Relaxed point defects in Cs3As2I9 (P-3m1)

Each is one defect in a periodic cell, named by the atoms that it adds and removes. Nearby atoms may have rearranged, and its site needn't be the most stable one. Unless it was free, the lattice is the bulk crystal's, which may come from another functional.

One interstitial H atom (As8Cs12HI36, charge +1), loosely relaxed in r2SCAN+rVV10:
57
Lattice="0 0 10.048 16.3457 0 0 8.1729 14.1558 0" pbc="T T T"
I 4.098 0.057 0.019
I 10.191 3.467 0.049
I 8.238 7.06 0.021
I 6.161 10.587 0.003
I 10.244 10.641 0.045
I 18.404 10.602 0.01
I 14.317 10.653 0.037
I 20.463 14.111 0.032
Cs 12.251 7.135 0.14
As 12.273 2.289 1.924
As 8.182 9.423 1.932
As 16.368 9.42 1.899
As 4.139 2.28 2.013
Cs 16.303 4.727 3.204
I 2.108 1.206 3.341
I 6.138 1.195 3.327
I 14.313 1.168 3.343
Cs 8.247 4.741 3.299
I 18.374 8.228 3.315
I 6.176 8.253 3.34
Cs 12.273 11.739 3.302
Cs 20.463 11.748 3.278
I 10.303 1.131 3.39
I 12.258 4.606 3.369
I 4.121 4.667 3.362
I 10.172 8.272 3.415
I 14.373 8.279 3.367
I 8.175 11.733 3.374
I 16.395 11.714 3.371
I 18.151 5.904 6.617
Cs 4.108 2.372 6.729
I 8.192 2.397 6.731
I 16.289 2.389 6.719
I 6.311 5.918 6.686
I 14.169 5.964 6.654
I 12.263 9.525 6.743
I 20.423 9.471 6.69
I 18.442 12.935 6.731
I 22.44 12.922 6.707
I 10.266 12.982 6.731
I 14.264 12.979 6.719
Cs 12.242 2.235 6.8
H 12.419 5.787 6.847
I 10.332 5.887 6.754
Cs 8.2 9.464 6.822
Cs 16.348 9.525 6.805
As 12.266 11.811 8.19
As 20.448 11.762 8.17
As 8.132 4.645 8.305
As 16.43 4.601 8.321
I 6.116 3.627 9.948
I 18.389 3.615 9.886
I 14.257 3.545 10.025
I 16.303 7.084 10.006
Cs 20.46 7.169 10.001
Cs 8.142 14.079 10.022
Cs 16.402 14.093 10.026

One interstitial H atom (As8Cs12HI36, charge -1), loosely relaxed in r2SCAN+rVV10:
57
Lattice="0 0 10.048 16.3457 0 0 8.1729 14.1558 0" pbc="T T T"
Cs 8.179 0.043 0.019
I 14.327 3.54 0.011
Cs 4.122 7.08 0.001
I 18.408 10.629 0.006
I 10.227 10.655 0.013
Cs 0.039 0.024 0.112
I 4.083 0.019 0.109
I 2.059 3.505 0.113
I 16.364 7.111 0.138
I 14.332 10.601 0.152
H 4.978 2.813 1.197
As 12.232 2.355 1.882
As 8.163 9.41 1.88
As 16.351 9.431 1.934
As 3.924 2.25 2.138
Cs 8.19 4.722 3.205
I 6.143 8.204 3.248
I 10.172 1.221 3.255
I 14.191 1.222 3.329
I 12.252 4.669 3.315
Cs 16.381 4.661 3.342
I 10.171 8.263 3.318
I 8.146 11.669 3.341
Cs 12.218 11.822 3.342
Cs 20.418 11.788 3.261
I 14.376 8.277 3.42
I 18.392 8.269 3.42
I 16.377 11.767 3.434
I 5.988 1.131 3.501
I 4.03 4.618 3.459
I 1.438 0.825 3.792
I 6.317 5.988 6.541
I 8.299 2.471 6.56
I 10.434 6.024 6.568
Cs 12.302 2.438 6.744
Cs 8.265 9.446 6.747
I 20.499 9.536 6.675
I 10.397 12.989 6.745
I 18.501 13.007 6.677
I 22.505 13.001 6.716
Cs 4.107 2.379 6.798
I 16.428 2.513 6.751
I 14.428 5.915 6.762
I 18.432 5.931 6.838
I 12.333 9.543 6.76
Cs 16.398 9.462 6.83
I 14.373 12.991 6.856
As 8.286 4.786 8.069
As 12.297 11.838 8.246
As 20.489 11.839 8.154
As 16.395 4.733 8.251
I 6.346 3.701 9.727
I 10.277 3.608 9.928
I 8.266 7.1 9.939
I 12.27 0.009 10.028
Cs 12.296 7.097 10.02
I 6.15 10.627 10.019

One interstitial H atom (As8Cs12HI36, atomic moments summing to 0.7 μB), loosely relaxed in r2SCAN+rVV10:
57
Lattice="0 0 10.048 16.3457 0 0 8.1729 14.1558 0" pbc="T T T"
I 12.269 0.013 0
I 14.337 3.541 0.034
Cs 12.309 7.106 0.019
Cs 20.446 7.12 0.009
I 18.402 10.625 0.014
I 10.237 10.653 0.036
Cs 16.379 14.151 0.023
Cs 0.008 0.005 0.057
I 4.092 0.022 0.095
I 2.06 3.516 0.117
I 16.375 7.093 0.074
I 14.329 10.621 0.081
H 5.001 2.856 1.038
As 12.248 2.363 1.87
As 8.178 9.422 1.868
As 16.36 9.434 1.94
As 3.922 2.252 2.099
Cs 8.214 4.74 3.223
I 10.197 1.228 3.269
I 12.268 4.67 3.341
Cs 16.344 4.699 3.331
I 6.162 8.224 3.263
I 10.182 8.271 3.33
Cs 12.242 11.785 3.329
Cs 20.431 11.792 3.266
I 5.997 1.15 3.439
I 14.185 1.192 3.372
I 4.034 4.596 3.438
I 14.366 8.278 3.394
I 18.37 8.267 3.392
I 8.142 11.686 3.378
I 16.367 11.749 3.405
I 1.747 1 3.546
I 8.27 2.481 6.618
I 6.29 5.947 6.617
I 10.344 5.981 6.633
I 12.318 9.538 6.749
I 20.477 9.521 6.695
I 18.476 12.997 6.703
I 22.483 12.99 6.737
Cs 4.093 2.364 6.841
Cs 12.316 2.393 6.77
I 16.393 2.453 6.768
I 14.427 5.907 6.755
I 18.426 5.894 6.817
Cs 8.228 9.483 6.772
Cs 16.391 9.462 6.835
I 10.323 12.979 6.772
I 14.33 12.994 6.82
As 8.323 4.808 8.042
As 16.39 4.738 8.24
As 12.299 11.826 8.238
As 20.469 11.828 8.161
I 6.332 3.683 9.873
I 10.285 3.592 9.971
I 8.249 7.118 9.975
I 6.148 10.629 10.044
